Relaxed structures: P6322 Ni3N(10-11) on P63/mmc Hf3Al3C5(0001)

3 cells of Ni3N(10-11) on 8 of Hf3Al3C5(0001), with [1-10-1] along [5-4-10]; the film is strained by −0.9% and −3.4% in the plane and +2.4% along its normal. The learned potential PET-MAD placed the film on the substrate, for up to three pairs of terminations. DFT then relaxed up to 6 Å on each side of the interface, with the rest of the substrate held and the rest of the film rigid, and the same atoms of each slab alone.

The interface (24 Al, 40 C, 24 Hf, 24 N and 72 Ni atoms), relaxed in r2SCAN+rVV10:
184
Lattice="-1.6561 8.6055 0 -8.2807 -2.8685 0 0 0 38.4" pbc="T T F"
Al -6.627 -0.002 7.073
Al -3.315 -0.002 7.073
Al -8.283 2.866 7.073
Al -4.971 2.866 7.073
Al -1.659 2.866 7.073
Al -6.627 5.735 7.073
Al -3.315 5.735 7.073
Al -1.659 8.603 7.073
C -6.627 -1.915 7.293
C -8.283 0.953 7.293
C -4.971 0.953 7.293
C -1.659 0.953 7.293
C -6.627 3.822 7.293
C -3.315 3.822 7.293
C -4.971 6.69 7.293
C -1.659 6.69 7.293
Al -6.623 -1.911 9.253
Al -8.279 0.957 9.253
Al -4.967 0.957 9.253
Al -1.655 0.957 9.253
Al -6.623 3.826 9.253
Al -3.311 3.826 9.253
Al -4.967 6.694 9.253
Al -1.655 6.694 9.253
C -6.624 0.001 10.163
C -3.312 0.001 10.163
C 0 0.001 10.163
C -8.28 2.869 10.163
C -4.968 2.869 10.163
C -1.656 2.869 10.163
C -6.624 5.738 10.163
C -3.312 5.738 10.163
Hf -8.281 -0.957 11.545
Hf -4.969 -0.957 11.545
Hf -6.625 1.911 11.545
Hf -3.313 1.911 11.545
Hf -8.281 4.78 11.545
Hf -4.969 4.78 11.545
Hf -1.657 4.78 11.545
Hf -3.313 7.648 11.545
C -6.625 -1.912 12.841
C -8.281 0.956 12.841
C -4.968 0.956 12.841
C -1.656 0.956 12.841
C -6.625 3.825 12.841
C -3.312 3.825 12.841
C -4.968 6.693 12.841
C -1.656 6.693 12.841
Hf -1.656 2.86 14.149
Hf -8.273 -2.866 14.173
Hf -6.615 -0.007 14.164
Hf -3.317 -0.002 14.193
Hf -8.276 2.872 14.155
Hf -4.965 2.863 14.172
Hf -6.624 5.741 14.19
Hf -3.315 5.746 14.169
C -8.272 -0.974 15.506
C -6.605 1.921 15.516
C -3.313 1.908 15.533
C -8.271 4.78 15.54
C -1.669 4.791 15.503
C -4.947 -0.963 15.576
C -4.973 4.793 15.566
C -3.32 7.643 15.558
Hf -8.269 0.942 16.701
Hf -3.293 3.831 16.743
Hf -6.625 -1.898 16.839
Hf -4.985 0.963 16.834
Hf -1.634 0.956 16.794
Hf -6.626 3.793 16.784
Hf -1.644 6.71 16.777
Hf -4.966 6.69 16.86
C -6.658 0.014 18.139
C -8.293 2.869 18.149
C -1.638 2.896 18.075
C -8.25 -2.847 18.274
C -3.307 5.706 18.339
C -3.256 0.038 18.413
C -5.019 2.783 18.354
C -6.63 5.758 18.405
Al -1.578 4.721 18.942
Al -3.197 2.07 19.007
Al -8.345 -0.721 19.082
Al -6.895 1.823 19.112
Al -8.254 4.652 19.064
Al -5.036 4.684 19.089
Al -3.255 7.635 19.139
Al -5.014 -0.821 19.198
Ni -7.98 -2.612 20.282
Ni -5.066 1.803 20.427
Ni -3.219 5.407 20.39
Ni -6.772 5.77 20.598
Ni -2.859 0.554 20.704
Ni -7.007 -0.06 21.013
Ni -8.968 1.32 21.012
Ni -2.796 3.081 21.406
Ni -5.187 3.952 21.392
Ni -2.915 7.527 21.528
Ni -4.738 -0.601 21.683
Ni -8.628 4.197 21.678
N -5.744 0.924 21.947
Ni -0.746 1.666 21.973
Ni -6.913 2.34 22
N -3.643 4.651 21.999
N -9.787 5.667 22.043
N -2.567 1.486 22.32
Ni -4.716 6.179 22.264
N -8.676 2.508 22.412
N -6.541 6.306 22.376
Ni -6.676 -2.011 22.658
Ni -2.186 5.518 22.737
Ni -4.365 1.771 22.805
Ni -2.689 -0.126 23.226
Ni -6.601 4.662 23.209
Ni -8.643 0.863 23.32
Ni -6.251 0.287 23.665
Ni -4.051 4.065 23.732
Ni -1.854 7.923 23.759
Ni -2.278 2.222 24.057
Ni -4.588 -1.587 24.15
Ni -8.441 3.199 24.154
Ni -8.104 -1.187 24.633
Ni -5.942 2.638 24.618
Ni -3.707 6.462 24.627
N -3.171 -0.695 24.928
N -0.943 3.121 24.948
N -7.03 4.092 24.928
Ni -4.178 0.836 25.162
Ni -1.977 4.636 25.18
Ni -8.051 5.604 25.17
N -8.214 -2.845 25.437
N -6.002 0.967 25.402
N -3.796 4.792 25.418
Ni -1.751 0.222 25.677
Ni -7.804 1.18 25.704
Ni -5.609 5.002 25.668
Ni -6.069 -0.715 26.16
Ni -3.861 3.11 26.16
Ni -1.653 6.934 26.16
Ni -1.419 2.545 26.639
Ni -7.491 3.501 26.639
Ni -5.283 7.326 26.639
Ni -7.988 -2.157 27.133
Ni -5.78 1.668 27.133
Ni -3.572 5.493 27.133
Ni -3.255 1.1 27.587
Ni -1.047 4.925 27.587
Ni -7.119 5.881 27.587
N -6.556 -1.27 27.877
N -4.348 2.555 27.877
N -2.14 6.38 27.877
Ni -7.603 0.231 28.103
Ni -5.395 4.056 28.103
Ni -3.187 7.881 28.103
N -3.352 -0.571 28.356
N -1.144 3.254 28.356
N -7.216 4.21 28.356
Ni -5.16 -0.336 28.639
Ni -2.952 3.488 28.639
Ni -9.024 4.445 28.639
Ni -1.232 1.558 29.074
Ni -7.304 2.514 29.074
Ni -5.096 6.339 29.074
Ni -7.023 -1.865 29.596
Ni -4.814 1.96 29.596
Ni -2.606 5.784 29.596
Ni -3.101 0.116 30.07
Ni -0.893 3.941 30.07
Ni -6.965 4.897 30.07
Ni -6.676 0.537 30.551
Ni -4.468 4.362 30.551
Ni -2.26 8.186 30.551
N -1.705 1.033 30.848
N -7.778 1.989 30.848
N -5.57 5.813 30.848
Ni -4.985 -1.36 31.005
Ni -2.777 2.464 31.005
Ni -8.849 3.42 31.005
N -6.709 -1.088 31.266
N -4.501 2.736 31.266
N -2.293 6.561 31.266
Ni -8.481 -1.002 31.366
Ni -6.272 2.823 31.366
Ni -4.064 6.647 31.366

The strained slab of P6322 Ni3N(10-11) alone (24 N and 72 Ni atoms), relaxed in r2SCAN+rVV10:
96
Lattice="-1.6561 8.6055 0 -8.2807 -2.8685 0 0 0 24" pbc="T T F"
Ni -7.331 -2.193 6.503
Ni -5.119 1.633 6.504
Ni -2.915 5.455 6.503
Ni -2.915 0.69 6.994
Ni -8.991 1.646 6.994
Ni -6.781 5.474 6.993
Ni -7.262 0.027 7.396
Ni -5.056 3.853 7.396
Ni -2.845 7.675 7.396
Ni -4.797 -0.62 7.749
Ni -2.591 3.203 7.747
Ni -8.66 4.161 7.75
N -5.81 0.9 7.941
N -3.603 4.723 7.943
N -9.675 5.68 7.943
Ni -0.781 1.456 8.238
Ni -6.854 2.412 8.237
Ni -4.646 6.237 8.238
N -2.597 1.551 8.514
N -8.67 2.507 8.513
N -6.462 6.333 8.514
Ni -6.616 -2.054 8.87
Ni -4.408 1.77 8.87
Ni -2.2 5.595 8.869
Ni -2.642 -0.136 9.322
Ni -8.715 0.82 9.322
Ni -6.507 4.645 9.322
Ni -6.259 0.284 9.776
Ni -4.051 4.109 9.776
Ni -1.843 7.933 9.776
Ni -2.349 2.244 10.259
Ni -8.422 3.199 10.259
Ni -6.213 7.025 10.26
Ni -8.103 -1.173 10.731
Ni -5.895 2.652 10.731
Ni -3.687 6.476 10.731
N -3.147 -0.684 11.024
N -0.939 3.14 11.024
N -7.012 4.096 11.024
Ni -4.183 0.821 11.261
Ni -1.975 4.645 11.26
Ni -8.047 5.601 11.26
N -6.002 0.972 11.483
N -3.794 4.797 11.483
N -9.867 5.753 11.483
Ni -1.733 0.236 11.766
Ni -7.805 1.192 11.766
Ni -5.597 5.017 11.766
Ni -6.061 -0.707 12.244
Ni -3.853 3.118 12.244
Ni -1.645 6.942 12.244
Ni -1.411 2.553 12.723
Ni -7.484 3.51 12.723
Ni -5.276 7.334 12.723
Ni -7.981 -2.149 13.217
Ni -5.772 1.676 13.217
Ni -3.564 5.501 13.217
Ni -3.248 1.108 13.671
Ni -1.039 4.933 13.671
Ni -7.112 5.889 13.671
N -6.549 -1.262 13.961
N -4.341 2.563 13.961
N -2.132 6.388 13.961
Ni -7.596 0.239 14.187
Ni -5.387 4.064 14.187
Ni -3.179 7.889 14.187
N -3.344 -0.563 14.44
N -1.136 3.262 14.44
N -7.209 4.218 14.44
Ni -5.152 -0.328 14.723
Ni -2.944 3.496 14.723
Ni -9.017 4.453 14.723
Ni -1.224 1.566 15.158
Ni -7.297 2.522 15.158
Ni -5.088 6.347 15.158
Ni -7.015 -1.857 15.68
Ni -4.807 1.968 15.68
Ni -2.599 5.793 15.68
Ni -3.094 0.124 16.154
Ni -0.885 3.949 16.154
Ni -6.958 4.905 16.154
Ni -6.669 0.545 16.635
Ni -4.46 4.37 16.635
Ni -2.252 8.194 16.635
N -1.698 1.041 16.932
N -7.771 1.997 16.932
N -5.562 5.821 16.932
Ni -4.978 -1.352 17.089
Ni -2.769 2.472 17.089
Ni -8.842 3.428 17.089
N -6.702 -1.08 17.35
N -4.494 2.744 17.35
N -2.286 6.569 17.35
Ni -8.473 -0.994 17.45
Ni -6.265 2.831 17.45
Ni -4.057 6.655 17.45

The interface (24 Al, 40 C, 24 Hf, 24 N and 72 Ni atoms), relaxed in r2SCAN+rVV10:
184
Lattice="-1.6561 8.6055 0 -8.2807 -2.8685 0 0 0 38.4" pbc="T T F"
Al -6.627 -0.002 7.056
Al -3.315 -0.002 7.056
Al -8.283 2.866 7.056
Al -4.971 2.866 7.056
Al -1.659 2.866 7.056
Al -6.627 5.735 7.056
Al -3.315 5.735 7.056
Al -1.659 8.603 7.056
C -6.627 -1.915 7.277
C -8.283 0.953 7.277
C -4.971 0.953 7.277
C -1.659 0.953 7.277
C -6.627 3.822 7.277
C -3.315 3.822 7.277
C -4.971 6.69 7.277
C -1.659 6.69 7.277
Al -6.623 -1.911 9.236
Al -8.279 0.957 9.236
Al -4.967 0.957 9.236
Al -1.655 0.957 9.236
Al -6.623 3.826 9.236
Al -3.311 3.826 9.236
Al -4.967 6.694 9.236
Al -1.655 6.694 9.236
C -6.624 0.001 10.146
C -3.312 0.001 10.146
C 0 0.001 10.146
C -8.28 2.869 10.146
C -4.968 2.869 10.146
C -1.656 2.869 10.146
C -6.624 5.738 10.146
C -3.312 5.738 10.146
Hf -8.281 -0.957 11.528
Hf -4.969 -0.957 11.528
Hf -6.625 1.911 11.528
Hf -3.313 1.911 11.528
Hf -8.281 4.78 11.528
Hf -4.969 4.78 11.528
Hf -1.657 4.78 11.528
Hf -3.313 7.648 11.528
C -6.625 -1.912 12.825
C -8.281 0.956 12.825
C -4.968 0.956 12.825
C -1.656 0.956 12.825
C -6.625 3.825 12.825
C -3.312 3.825 12.825
C -4.968 6.693 12.825
C -1.656 6.693 12.825
Hf -4.973 2.863 14.142
Hf -1.645 2.862 14.142
Hf -3.309 5.739 14.137
Hf -8.275 -2.865 14.156
Hf -6.625 -0.005 14.171
Hf -3.311 0 14.159
Hf -8.278 2.863 14.159
Hf -6.63 5.738 14.161
C -8.266 -0.962 15.53
C -6.615 1.909 15.537
C -3.32 1.897 15.505
C -8.269 4.783 15.534
C -4.984 4.793 15.509
C -1.642 4.781 15.49
C -3.313 7.646 15.518
C -4.963 -0.952 15.556
Hf -3.303 3.821 16.685
Hf -6.631 -1.921 16.836
Hf -8.287 0.943 16.79
Hf -4.956 0.967 16.785
Hf -1.64 0.96 16.789
Hf -6.629 3.821 16.773
Hf -4.952 6.692 16.76
Hf -1.651 6.698 16.757
C -1.67 2.876 18.094
C -3.307 5.728 18.15
C -4.971 2.891 18.187
C -9.913 5.728 18.209
C -8.31 2.818 18.311
C -6.638 -0.003 18.375
C -3.247 0.073 18.393
C -6.621 5.727 18.351
Al -3.322 2.13 19.033
Al -1.808 4.689 18.977
Al -4.885 4.789 18.952
Al -3.245 7.562 19.03
Al -8.411 -0.978 19.14
Al -4.917 -0.905 19.09
Al -6.549 1.971 19.054
Al -8.343 4.73 19.125
Ni -8.426 2.371 20.364
Ni -6.421 5.699 20.443
Ni -2.55 0.575 20.49
Ni -6.699 0.124 20.574
Ni -4.614 3.774 21.018
Ni -2.106 3.282 21.112
Ni -2.368 7.659 21.188
Ni -4.375 -0.561 21.452
Ni -0.339 1.571 21.57
Ni -8.177 4.404 21.55
N -3.212 4.657 21.643
N -5.443 0.883 21.684
Ni -4.22 6.199 21.691
Ni -6.42 2.393 21.794
N -9.307 5.788 21.781
N -2.144 1.563 22.011
N -8.239 2.615 22.147
N -6.045 6.348 22.121
Ni -3.965 1.785 22.237
Ni -6.22 -1.894 22.322
Ni -1.791 5.585 22.278
Ni -8.286 0.876 22.78
Ni -2.231 -0.086 22.888
Ni -6.048 4.684 22.877
Ni -5.873 0.316 23.361
Ni -3.592 4.099 23.357
Ni -9.692 5.083 23.438
Ni -1.883 2.288 23.716
Ni -5.773 7.048 23.841
Ni -7.983 3.234 23.872
Ni -7.699 -1.138 24.282
Ni -5.46 2.679 24.257
Ni -3.269 6.495 24.251
N -8.786 0.316 24.541
N -2.705 -0.645 24.585
N -6.552 4.136 24.589
Ni -3.735 0.878 24.779
Ni -1.529 4.684 24.804
Ni -7.599 5.649 24.805
N -5.55 1.028 25.069
N -3.343 4.842 25.063
N -9.418 5.814 25.102
Ni -1.305 0.281 25.335
Ni -7.374 1.217 25.314
Ni -5.152 5.049 25.341
Ni -5.617 -0.654 25.802
Ni -3.404 3.158 25.798
Ni -9.49 4.119 25.81
Ni -0.965 2.603 26.293
Ni -7.038 3.559 26.293
Ni -4.83 7.384 26.293
Ni -7.533 -2.104 26.773
Ni -5.325 1.72 26.773
Ni -3.117 5.545 26.773
Ni -2.804 1.152 27.24
Ni -8.876 2.108 27.24
Ni -6.668 5.933 27.24
N -6.102 -1.208 27.526
N -3.894 2.617 27.526
N -1.686 6.442 27.526
Ni -7.146 0.291 27.771
Ni -4.938 4.116 27.771
Ni -2.73 7.941 27.771
N -2.901 -0.529 27.996
N -0.693 3.296 27.996
N -6.765 4.252 27.996
Ni -4.705 -0.283 28.298
Ni -2.497 3.542 28.298
Ni -8.569 4.498 28.298
Ni -0.769 1.6 28.73
Ni -6.841 2.556 28.73
Ni -4.633 6.381 28.73
Ni -6.586 -1.794 29.206
Ni -4.378 2.031 29.206
Ni -2.17 5.856 29.206
Ni -2.622 0.147 29.717
Ni -8.695 1.103 29.717
Ni -6.487 4.927 29.717
Ni -6.24 0.556 30.299
Ni -4.032 4.38 30.299
Ni -1.824 8.205 30.299
N -1.244 1.084 30.477
N -7.316 2.04 30.477
N -5.108 5.864 30.477
Ni -4.514 -1.294 30.715
Ni -2.306 2.531 30.715
Ni -8.379 3.487 30.715
N -6.294 -1.109 31.043
N -4.086 2.716 31.043
N -1.878 6.54 31.043
Ni -8.093 -0.899 31.079
Ni -5.885 2.926 31.079
Ni -3.676 6.75 31.079
Ni -4.121 0.978 31.373
Ni -1.913 4.803 31.373
Ni -7.985 5.759 31.373

The strained slab of P6322 Ni3N(10-11) alone (24 N and 72 Ni atoms), relaxed in r2SCAN+rVV10:
96
Lattice="-1.6561 8.6055 0 -8.2807 -2.8685 0 0 0 24" pbc="T T F"
Ni -2.433 0.664 6.591
Ni -8.505 1.623 6.591
Ni -6.297 5.447 6.591
Ni -6.811 0.068 7.084
Ni -4.602 3.892 7.084
Ni -2.393 7.716 7.083
Ni -4.309 -0.508 7.428
Ni -2.1 3.317 7.426
Ni -8.172 4.273 7.427
N -5.383 0.927 7.614
N -3.175 4.752 7.615
N -9.247 5.708 7.615
Ni -0.304 1.489 7.819
Ni -6.376 2.446 7.819
Ni -4.168 6.271 7.819
N -2.141 1.614 8.04
N -8.213 2.571 8.041
N -6.005 6.395 8.041
Ni -6.178 -1.986 8.315
Ni -3.97 1.838 8.314
Ni -1.762 5.663 8.315
Ni -2.2 -0.07 8.92
Ni -8.273 0.887 8.92
Ni -6.064 4.711 8.92
Ni -5.802 0.327 9.367
Ni -3.594 4.151 9.367
Ni -9.666 5.107 9.367
Ni -1.907 2.28 9.84
Ni -7.979 3.237 9.841
Ni -5.771 7.062 9.841
Ni -7.659 -1.127 10.299
Ni -5.451 2.698 10.299
Ni -3.243 6.523 10.299
N -2.706 -0.639 10.602
N -8.779 0.316 10.602
N -6.57 4.141 10.602
Ni -3.732 0.875 10.818
Ni -1.524 4.699 10.818
Ni -7.597 5.656 10.818
N -5.548 1.03 11.07
N -3.34 4.854 11.07
N -9.413 5.811 11.07
Ni -1.288 0.281 11.35
Ni -7.361 1.237 11.35
Ni -5.152 5.062 11.35
Ni -5.614 -0.652 11.819
Ni -3.406 3.173 11.819
Ni -9.479 4.129 11.819
Ni -0.961 2.606 12.309
Ni -7.034 3.562 12.309
Ni -4.826 7.387 12.309
Ni -7.529 -2.102 12.789
Ni -5.321 1.723 12.789
Ni -3.113 5.548 12.789
Ni -2.8 1.155 13.256
Ni -8.872 2.111 13.256
Ni -6.664 5.936 13.256
N -6.098 -1.205 13.541
N -3.89 2.62 13.541
N -1.682 6.445 13.541
Ni -7.142 0.294 13.787
Ni -4.934 4.119 13.787
Ni -2.726 7.944 13.787
N -2.897 -0.526 14.011
N -0.689 3.299 14.011
N -6.761 4.255 14.011
Ni -4.701 -0.28 14.314
Ni -2.493 3.545 14.314
Ni -8.565 4.501 14.314
Ni -0.765 1.603 14.745
Ni -6.837 2.559 14.745
Ni -4.629 6.384 14.745
Ni -6.582 -1.791 15.222
Ni -4.374 2.034 15.222
Ni -2.166 5.859 15.222
Ni -2.618 0.15 15.733
Ni -8.691 1.106 15.733
Ni -6.482 4.93 15.733
Ni -6.236 0.559 16.314
Ni -4.028 4.383 16.314
Ni -1.82 8.208 16.314
N -1.24 1.087 16.493
N -7.312 2.043 16.493
N -5.104 5.867 16.493
Ni -4.51 -1.291 16.731
Ni -2.302 2.534 16.731
Ni -8.375 3.49 16.731
N -6.29 -1.106 17.058
Ni -8.089 -0.896 17.095
N -4.082 2.719 17.058
Ni -5.881 2.929 17.095
N -1.874 6.543 17.058
Ni -3.672 6.753 17.095
Ni -4.117 0.982 17.389
Ni -1.909 4.806 17.389
Ni -7.981 5.762 17.389

The interface (24 Al, 40 C, 24 Hf, 24 N and 72 Ni atoms), relaxed in r2SCAN+rVV10:
184
Lattice="-1.6561 8.6055 0 -8.2807 -2.8685 0 0 0 38.4" pbc="T T F"
Al -6.627 -0.002 6.971
Al -3.315 -0.002 6.971
Al -8.283 2.866 6.971
Al -4.971 2.866 6.971
Al -1.659 2.866 6.971
Al -6.627 5.735 6.971
Al -3.315 5.735 6.971
Al -1.659 8.603 6.971
C -6.627 -1.915 7.191
C -8.283 0.953 7.191
C -4.971 0.953 7.191
C -1.659 0.953 7.191
C -6.627 3.822 7.191
C -3.315 3.822 7.191
C -4.971 6.69 7.191
C -1.659 6.69 7.191
Al -6.623 -1.911 9.151
Al -8.279 0.957 9.151
Al -4.967 0.957 9.151
Al -1.655 0.957 9.151
Al -6.623 3.826 9.151
Al -3.311 3.826 9.151
Al -4.967 6.694 9.151
Al -1.655 6.694 9.151
C -6.624 0.001 10.061
C -3.312 0.001 10.061
C 0 0.001 10.061
C -8.28 2.869 10.061
C -4.968 2.869 10.061
C -1.656 2.869 10.061
C -6.624 5.738 10.061
C -3.312 5.738 10.061
Hf -8.281 -0.957 11.443
Hf -4.969 -0.957 11.443
Hf -6.625 1.911 11.443
Hf -3.313 1.911 11.443
Hf -8.281 4.78 11.443
Hf -4.969 4.78 11.443
Hf -1.657 4.78 11.443
Hf -3.313 7.648 11.443
C -6.625 -1.912 12.739
C -8.281 0.956 12.739
C -4.968 0.956 12.739
C -1.656 0.956 12.739
C -6.625 3.825 12.739
C -3.312 3.825 12.739
C -4.968 6.693 12.739
C -1.656 6.693 12.739
Hf -6.621 -0.004 14.056
Hf -3.304 -0.001 14.073
Hf -0.001 0.003 14.084
Hf -8.284 2.873 14.06
Hf -4.962 2.871 14.061
Hf -1.657 2.871 14.078
Hf -6.617 5.738 14.066
Hf -3.31 5.74 14.084
C -8.286 -0.964 15.438
C -4.958 -0.964 15.43
C -6.626 1.915 15.406
C -3.289 1.915 15.438
C -8.288 4.781 15.432
C -4.959 4.79 15.428
C -1.657 4.788 15.437
C -3.303 7.655 15.467
Hf -6.59 -1.918 16.694
Hf -8.267 0.967 16.655
Hf -4.961 0.956 16.664
Hf -1.658 0.967 16.721
Hf -6.62 3.83 16.662
Hf -3.322 3.835 16.703
Hf -4.971 6.695 16.719
Hf -1.642 6.693 16.721
C -6.598 0.022 18.041
C -8.289 2.85 18.124
C -4.99 2.882 18.057
C -6.634 5.74 18.138
C -3.307 0.021 18.176
C -3.327 5.707 18.219
C -1.626 2.861 18.251
C -9.906 5.738 18.294
Al -8.149 -0.871 18.904
Al -6.63 1.915 18.859
Al -4.982 -0.907 19.002
Al -3.426 1.923 18.985
Al -8.2 4.724 19.036
Al -5.076 4.731 18.98
Al -1.621 4.777 18.994
Al -3.331 7.657 19.005
Ni -1.621 2.603 20.43
Ni -7.954 -2.601 20.462
Ni -3.4 5.335 20.461
Ni -5.614 1.262 20.836
N -7.962 -0.798 20.903
Ni -7.398 3.234 20.908
N -3.376 7.187 20.865
Ni -5.254 7.244 21.027
Ni -6.085 -1.03 21.197
N -5.636 3.016 21.223
Ni -3.82 2.955 21.253
Ni -1.572 6.677 21.255
Ni -5.531 4.801 21.566
Ni -7.859 0.873 21.699
N -2.611 1.616 21.675
N -8.824 2.388 21.663
N -6.588 6.278 21.706
Ni -1.656 0.102 21.912
Ni -2.006 4.422 22.331
Ni -8.009 5.314 22.296
Ni -4.012 0.681 22.436
Ni -8.052 -1.374 22.757
Ni -3.676 6.308 22.796
Ni -5.915 2.461 22.94
Ni -8.343 2.982 23.326
Ni -2.196 2.1 23.364
Ni -6.129 6.818 23.383
Ni -6.199 0.123 23.681
Ni -1.789 7.789 23.742
Ni -4.013 3.997 23.765
N -4.401 -0.084 24.081
N -2.199 3.769 24.089
N -8.273 4.675 24.062
Ni -2.559 -0.226 24.321
Ni -8.638 0.715 24.288
Ni -6.447 4.555 24.297
N -7.587 -0.773 24.497
N -3.192 6.875 24.513
N -5.388 3.075 24.584
Ni -6.529 -2.245 24.793
Ni -4.312 1.593 24.838
Ni -2.097 5.432 24.814
Ni -0.72 1.2 25.285
Ni -6.815 2.149 25.297
Ni -4.597 5.978 25.289
Ni -4.665 -0.782 25.777
Ni -2.457 3.043 25.777
Ni -8.529 3.999 25.777
Ni -7.112 -0.229 26.27
Ni -4.904 3.596 26.27
Ni -2.696 7.42 26.27
Ni -2.79 0.722 26.718
Ni -8.863 1.678 26.718
Ni -6.654 5.503 26.718
N -0.981 0.507 27.009
N -7.054 1.463 27.009
N -4.845 5.287 27.009
Ni -7.441 -2.513 27.253
Ni -5.232 1.312 27.253
Ni -3.024 5.136 27.253
N -4.202 -0.204 27.478
N -1.994 3.621 27.478
N -8.066 4.577 27.478
Ni -0.877 2.178 27.782
Ni -6.949 3.134 27.782
Ni -4.741 6.959 27.782
Ni -5.628 -1.104 28.229
Ni -3.42 2.721 28.229
Ni -9.493 3.677 28.229
Ni -1.232 -0.188 28.717
Ni -7.304 0.768 28.717
Ni -5.096 4.593 28.717
Ni -3.724 0.358 29.162
Ni -1.516 4.182 29.162
Ni -7.588 5.138 29.162
Ni -7.683 -1.539 29.757
Ni -5.475 2.285 29.757
Ni -3.267 6.11 29.757
N -5.847 -1.771 30.002
N -3.639 2.054 30.002
N -1.431 5.879 30.002
Ni -1.812 1.916 30.256
Ni -7.884 2.872 30.256
Ni -5.676 6.697 30.256
N -0.799 0.41 30.492
N -6.872 1.366 30.492
N -4.664 5.191 30.492
Ni -5.808 -0.089 30.673
Ni -3.6 3.736 30.673
Ni -9.672 4.692 30.673
Ni -2.255 -0.46 30.98
Ni -8.327 0.497 30.98
Ni -6.119 4.321 30.98
Ni -3.928 1.115 31.473
Ni -1.72 4.939 31.473
Ni -7.793 5.896 31.473

The strained slab of P6322 Ni3N(10-11) alone (24 N and 72 Ni atoms), relaxed in r2SCAN+rVV10:
96
Lattice="-1.6561 8.6055 0 -8.2807 -2.8685 0 0 0 24" pbc="T T F"
Ni -7.818 -2.39 6.586
Ni -5.61 1.435 6.586
Ni -3.402 5.259 6.586
Ni -1.305 2.401 6.886
Ni -7.378 3.357 6.886
Ni -5.17 7.182 6.886
N -7.792 -0.68 6.977
N -5.584 3.144 6.977
N -3.376 6.969 6.977
Ni -6.002 -0.839 7.292
Ni -3.794 2.985 7.292
Ni -1.586 6.81 7.292
N -2.731 1.522 7.486
N -8.803 2.478 7.486
N -6.595 6.303 7.485
Ni -1.661 0.043 7.678
Ni -7.734 0.999 7.678
Ni -5.525 4.824 7.678
Ni -4.106 0.601 8.26
Ni -1.899 4.426 8.26
Ni -7.971 5.382 8.26
Ni -8.092 -1.347 8.774
Ni -5.883 2.477 8.774
Ni -3.675 6.302 8.774
Ni -2.264 2.053 9.238
Ni -8.336 3.009 9.238
Ni -6.128 6.834 9.238
Ni -6.192 0.16 9.69
Ni -3.983 3.985 9.69
Ni -1.775 7.81 9.69
N -4.385 -0.091 9.985
N -2.176 3.733 9.985
N -8.249 4.689 9.985
Ni -2.557 -0.218 10.2
Ni -8.629 0.738 10.2
Ni -6.421 4.563 10.2
N -7.59 -0.758 10.453
N -5.382 3.067 10.453
N -3.174 6.891 10.453
Ni -6.505 -2.229 10.725
Ni -4.296 1.596 10.725
Ni -2.088 5.42 10.725
Ni -0.732 1.213 11.212
Ni -6.804 2.169 11.212
Ni -4.596 5.994 11.212
Ni -4.657 -0.779 11.692
Ni -2.449 3.045 11.692
Ni -8.521 4.002 11.692
Ni -7.104 -0.226 12.185
Ni -4.896 3.599 12.185
Ni -2.688 7.423 12.185
Ni -2.782 0.725 12.633
Ni -8.855 1.681 12.633
Ni -6.646 5.505 12.633
N -0.973 0.509 12.924
N -7.046 1.466 12.924
N -4.837 5.29 12.924
Ni -7.433 -2.51 13.168
Ni -5.224 1.315 13.168
Ni -3.016 5.139 13.168
N -4.194 -0.201 13.393
N -1.986 3.624 13.393
N -8.058 4.58 13.393
Ni -0.869 2.181 13.697
Ni -6.941 3.137 13.697
Ni -4.733 6.962 13.697
Ni -5.62 -1.101 14.144
Ni -3.412 2.724 14.144
Ni -9.485 3.68 14.144
Ni -1.224 -0.185 14.632
Ni -7.296 0.771 14.632
Ni -5.088 4.596 14.632
Ni -3.716 0.36 15.077
Ni -1.508 4.185 15.077
Ni -7.58 5.141 15.077
Ni -7.675 -1.536 15.672
Ni -5.467 2.288 15.672
Ni -3.259 6.113 15.672
N -5.839 -1.768 15.917
N -3.631 2.057 15.917
N -1.423 5.881 15.917
Ni -1.804 1.918 16.171
Ni -7.876 2.875 16.171
Ni -5.668 6.699 16.171
N -0.791 0.413 16.407
N -6.864 1.369 16.407
N -4.656 5.194 16.407
Ni -5.8 -0.086 16.588
Ni -3.592 3.739 16.588
Ni -9.664 4.695 16.588
Ni -2.247 -0.457 16.894
Ni -8.319 0.499 16.894
Ni -6.111 4.324 16.894
Ni -3.92 1.118 17.388
Ni -1.712 4.942 17.388
Ni -7.785 5.899 17.388
